Relaxed surfaces of Ba4Al6TeO12 (I-43m)

Miller indices refer to the conventional cell with roughly a = 9.6 Å. A slab's termination, or an adsorbate's site, needn't be the most stable one. Unless it was free, the lattice is the bulk crystal's, which may come from another functional.

A (110) slab (12 Al, 8 Ba, 24 O and 2 Te atoms), relaxed in r2SCAN with the first 17 atoms held:
46
Lattice="8.3208 0 0 -2.7736 7.8449 0 0 0 27.6893" pbc="T T F"
Al 4.16 2.942 11.297
Al 1.387 4.903 11.297
Te 0 0 12.995
Ba 3.517 0 12.995
O 4.403 2.592 12.995
Ba -1.172 3.316 12.995
O 0.976 5.015 12.995
Al 4.16 2.942 14.694
Al 1.387 4.903 14.694
O 2.858 4.041 15.094
O 5.631 3.719 15.24
O 1.629 6.549 15.24
O 3.75 1.415 15.446
O 0.084 4.007 15.446
Ba 4.375 6.187 15.867
Al 4.16 0 16.392
Al -1.387 3.922 16.392
O 0.162 0.229 8.001
Al 7.003 1.056 8.206
Al -1.339 6.954 8.206
O 7.269 2.701 8.39
O 0.123 7.754 8.39
O 5.742 0.103 8.746
O -1.817 5.448 8.746
Ba 1.688 2.388 9.07
Al 4.197 0.014 9.56
Al -1.386 3.962 9.56
Ba 4.359 6.164 10.345
O 3.753 1.45 10.464
O 0.116 4.022 10.464
O 5.614 3.715 10.679
O 1.631 6.532 10.679
O 2.856 4.038 10.853
Ba 1.569 2.218 17.016
O 5.674 0.08 17.239
O -1.816 5.376 17.239
O 7.234 2.618 17.504
O 0.057 7.693 17.504
O 0.076 0.108 17.833
Al 6.882 0.992 18.171
Al -1.359 6.819 18.171
Te 3.01 4.257 19.337
O 6.223 1.287 19.738
O -0.861 6.297 19.738
Ba 6.465 3.905 19.806
Ba 1.527 7.397 19.806

A (100) slab (18 Al, 12 Ba, 36 O and 3 Te atoms), relaxed in r2SCAN with the first 29 atoms held:
69
Lattice="9.608 0 0 0 9.608 0 0 0 30.212" pbc="T T F"
Ba 2.031 2.031 12.333
Ba 7.577 7.577 12.333
Al 4.804 0 12.704
Al 0 4.804 12.704
Ba 6.835 2.773 13.075
Ba 2.773 6.835 13.075
O 6.288 0.146 13.622
O 9.462 3.32 13.622
O 0.146 6.288 13.622
O 3.32 9.462 13.622
O 1.484 1.484 14.96
O 8.124 8.124 14.96
Al 2.402 0 15.106
Al 7.206 0 15.106
Al 0 2.402 15.106
Te 4.804 4.804 15.106
Al 0 7.206 15.106
O 8.124 1.484 15.252
O 1.484 8.124 15.252
O 3.32 0.146 16.59
O 0.146 3.32 16.59
O 9.462 6.288 16.59
O 6.288 9.462 16.59
Ba 2.773 2.773 17.137
Ba 6.835 6.835 17.137
Al 4.804 0 17.508
Al 0 4.804 17.508
Ba 7.577 2.031 17.879
Ba 2.031 7.577 17.879
Ba 0.437 2.935 8.619
Ba 9.171 6.674 8.619
O 8.187 4.421 8.941
O 1.421 5.187 8.941
O 5.088 1.403 8.976
O 4.52 8.205 8.976
Al 4.804 0 9.897
O 3.062 3.217 10.111
O 6.546 6.391 10.111
Al 4.687 2.587 10.16
Al 4.921 7.021 10.16
Al 7.157 4.741 10.301
Al 2.451 4.867 10.301
Te 0 0 10.535
O 5.946 3.587 10.757
O 3.662 6.021 10.757
O 4.526 1.233 11.463
O 5.082 8.375 11.463
O 1.482 4.684 11.791
O 8.126 4.924 11.791
O 8.126 4.684 18.421
O 1.482 4.924 18.421
O 5.082 1.233 18.749
O 4.526 8.375 18.749
O 3.662 3.587 19.455
O 5.946 6.021 19.455
Te 0 0 19.677
Al 2.451 4.741 19.911
Al 7.157 4.867 19.911
Al 4.921 2.587 20.052
O 6.546 3.217 20.101
O 3.062 6.391 20.101
Al 4.687 7.021 20.052
Al 4.804 0 20.315
O 4.52 1.403 21.236
O 5.088 8.205 21.236
O 1.421 4.421 21.271
O 8.187 5.187 21.271
Ba 9.171 2.935 21.593
Ba 0.437 6.674 21.593

A (211) slab (18 Al, 12 Ba, 36 O and 3 Te atoms), relaxed in r2SCAN with the first 25 atoms held:
69
Lattice="8.3208 0 0 0 13.5878 0 0 0 27.5674" pbc="T T F"
O 3.75 4.343 11.822
O 3.75 9.244 11.822
Ba 1.601 2.872 12.672
Ba 1.601 10.716 12.672
O 7.177 2.245 13.034
O 4.403 6.794 13
O 7.177 11.343 13.034
Al 4.16 5.095 13.349
Al 4.16 8.492 13.349
Ba 7.148 6.794 13.723
O 5.631 4.549 14.127
O 5.631 9.039 14.127
Te 2.774 0 14.33
Ba 6.291 0 14.33
Al 6.934 3.397 14.33
Al 6.934 10.191 14.33
O 0.084 4.343 14.414
O 2.858 4.695 14.449
O 2.858 8.893 14.449
O 0.084 9.244 14.414
Al 1.387 5.095 15.311
Al 1.387 8.492 15.311
O 0.976 6.794 15.423
O 6.523 2.451 15.745
O 6.523 11.137 15.745
O 0.65 2.766 8.018
Ba 7.254 4.176 8.848
Ba 6.867 9.533 8.845
O 1.718 0.128 9.075
O 4.578 9.044 9.14
O 4.711 4.738 9.216
Al 1.346 1.893 9.29
Al 1.407 12.229 9.758
Ba 4.345 0.203 9.909
O 2.91 2.355 10.055
Ba 3.701 6.761 10.246
O 2.797 11.341 10.187
Al 4.237 3.517 10.337
Al 4.138 10.161 10.39
O 8.302 11.561 10.395
O 5.65 2.415 10.476
Te 0.125 7.134 10.496
O 5.567 11.204 10.488
O 0.183 2.029 10.645
Al 6.97 1.716 11.387
Al 6.866 11.912 11.401
O 6.502 0.016 11.533
Ba 4.377 4.057 16.586
Ba 4.501 9.505 16.559
O 1.69 4.506 16.922
O 7.095 0.04 16.973
O 1.687 9.056 16.971
Al 6.93 1.784 17.3
Al 6.91 11.917 17.266
Ba 1.453 0.221 17.562
Te 5.789 6.827 17.774
O 0.154 2.246 17.906
Al 1.44 10.438 17.875
O 0.131 11.456 17.936
Al 1.324 3.487 18.337
O 5.613 11.459 18.334
O 5.608 2.162 18.367
O 2.79 2.436 18.451
Ba 0.787 6.572 18.457
O 2.842 11.088 18.572
Al 4.187 12.045 18.949
Al 4.16 1.627 18.976
O 3.827 0.023 19.447
O 1.035 4.597 19.577

A (310) slab (24 Al, 16 Ba, 48 O and 4 Te atoms), relaxed in r2SCAN with the first 35 atoms held:
92
Lattice="9.608 0 0 -4.804 15.1916 0 0 0 28.0839" pbc="T T F"
O -0.146 1.161 11.942
O 1.484 6.234 11.915
O -1.484 6.142 12.192
O 0.146 11.215 12.165
Ba 6.835 0.47 12.288
Al -2.402 7.596 12.523
Al 2.402 7.596 12.523
Ba -2.773 14.722 12.758
O 0.146 3.977 12.881
O -1.484 9.05 12.854
O 1.484 8.958 13.13
O -0.146 14.03 13.103
Al 0 2.279 13.282
Al 0 9.875 13.282
Ba 2.773 4.323 13.572
O 3.32 6.988 13.885
O 6.288 7.265 13.977
Te 4.804 12.153 14.042
O 1.484 1.85 14.107
O 8.124 2.127 14.199
Ba 7.577 4.792 14.512
Al 4.804 6.836 14.802
Al 0 14.432 14.802
O 6.288 0.157 14.954
O -0.146 10.276 14.98
O 3.32 0.065 15.23
O 4.95 5.138 15.203
Ba -2.773 9.585 15.326
Al 2.402 1.519 15.561
Al 7.206 1.519 15.561
Ba 2.031 8.645 15.796
O 3.32 2.973 15.892
O 0.146 13.092 15.919
O 4.658 7.954 16.142
O 6.288 2.881 16.169
O 1.763 4.141 8.059
Ba 2.907 1.537 8.316
O -1.284 14.477 8.277
O -3.265 12.276 8.946
O 3.307 12.282 8.929
Al 0.491 3.683 9.046
O 4.83 7.085 9.009
Al 4.84 11.559 8.978
O 0.217 2.039 9.144
Ba 2.627 6.055 9.383
Al -2.288 13.701 9.409
Al 2.578 13.623 9.668
Ba 6.76 5.686 9.804
O 4.831 10.05 9.76
O 3.276 15.122 9.867
O -0.21 4.875 10.06
O -3.376 14.931 10.094
Al -0.001 0.716 10.242
Al 4.813 8.324 10.211
Te 4.687 3.202 10.856
O -1.493 13.07 10.879
O 1.477 13.254 10.895
O 6.31 8.034 11.088
O 3.336 8.227 11.169
Ba -2.492 10.719 11.18
Ba 2.74 10.796 11.662
Al -0.001 5.321 11.783
Al -0.014 12.914 11.775
Al 4.803 3.794 16.344
Al -0.03 11.405 16.328
Te 0.199 5.882 16.844
O 8.152 0.926 16.905
O 1.495 1.068 16.966
O 1.44 11.036 17.235
O -1.526 11.27 17.176
Ba -2.061 13.904 17.537
Ba 2.115 13.924 17.474
O 5.837 9.854 17.711
Al 4.785 8.493 17.823
Al 0.015 0.787 17.854
O 4.648 4.421 17.989
O 3.155 9.047 18.23
Al 2.63 10.631 18.37
O 4.808 14.256 18.351
Ba 2.236 3.06 18.6
Al -2.432 10.615 18.579
Ba 7.281 2.785 18.937
Al 5.511 5.577 18.902
O 5.373 7.25 18.858
O 0.037 1.981 19.093
O 3.376 11.956 19.117
Al 4.902 12.717 19.067
O -3.17 12.093 19.264
Te 4.751 0.563 19.41
O -1.512 9.551 19.528
O 6.827 5.084 19.818
Ba -1.363 7.284 19.761

A (110) slab (24 Al, 16 Ba, 48 O and 4 Te atoms), relaxed in r2SCAN:
92
Lattice="8.3208 0 0 -2.7736 15.6898 0 0 0 29.3878" pbc="T T F"
Ba 4.433 12.213 7.801
Ba 0.99 15.304 7.76
O 6.227 10.743 7.854
O 1.821 13.164 7.859
Te -2.377 15.332 8.277
Al -1.472 10.751 9.431
Al 1.425 12.687 9.473
O 5.69 3.745 9.896
O 0.005 11.719 9.855
O 4.469 1.207 9.988
Al 6.966 4.87 10.037
Al 4.247 2.871 10.063
O 0.113 4.083 10.147
O 2.786 11.841 10.181
O -1.071 9.262 10.283
O 1.077 14.233 10.312
O 6.464 6.401 10.448
O 5.613 11.652 10.395
O 2.95 3.807 10.513
Ba 7.373 1.477 10.629
Al 1.401 3.928 11.306
Al 6.847 7.925 11.254
Al 4.136 11.775 11.282
Al 1.45 15.632 11.251
Ba 1.18 10.002 11.44
Ba -1.283 13.529 11.423
Ba 4.243 5.776 11.925
O 5.689 0.005 12.209
O 0.994 2.531 12.269
O -0.09 7.73 12.334
O 2.935 0.308 12.375
O 1.582 5.268 12.408
O 5.481 8.07 12.369
O 3.702 10.454 12.363
O 4.363 13.134 12.393
O 2.724 7.807 12.636
O -2.651 15.619 12.599
Al 1.45 0.993 12.994
Al 1.273 6.891 13.001
Al 4.067 8.888 12.996
Al 4.19 14.758 12.985
Ba 4.418 0.646 14.694
O 1.715 1.332 14.694
Ba 0.719 3.92 14.694
Te 5.489 4.053 14.694
O 0.911 6.673 14.694
Ba -1.338 8.331 14.694
O 4.38 9.129 14.694
Te 0.064 11.62 14.694
Ba 3.664 11.847 14.694
O 3.783 14.674 14.694
Al 1.45 0.993 16.394
Al 1.273 6.891 16.386
Al 4.067 8.888 16.392
Al 4.19 14.758 16.403
O 2.724 7.807 16.752
O -2.651 15.619 16.789
O 2.935 0.308 17.012
O 1.582 5.268 16.98
O 5.481 8.07 17.019
O 3.702 10.454 17.025
O 4.363 13.134 16.994
O 0.994 2.531 17.119
O -0.09 7.73 17.053
O 5.689 0.005 17.179
Ba 4.243 5.776 17.462
Ba 1.18 10.002 17.948
Ba -1.283 13.529 17.965
Al 1.401 3.928 18.082
Al 6.847 7.925 18.133
Al 4.136 11.775 18.106
Al 1.45 15.632 18.137
Ba 7.373 1.477 18.758
O 2.95 3.807 18.875
O 6.464 6.401 18.94
O 5.613 11.652 18.993
O -1.071 9.262 19.104
O 1.077 14.233 19.076
O 0.113 4.083 19.241
O 2.786 11.841 19.207
Al 4.247 2.871 19.325
O 4.469 1.207 19.4
Al 6.966 4.87 19.351
O 5.69 3.745 19.492
O 0.005 11.719 19.532
Al 1.425 12.687 19.915
Al -1.472 10.751 19.957
Te -2.377 15.332 21.111
O 6.227 10.743 21.533
O 1.821 13.164 21.529
Ba 4.433 12.213 21.586
Ba 0.99 15.304 21.627
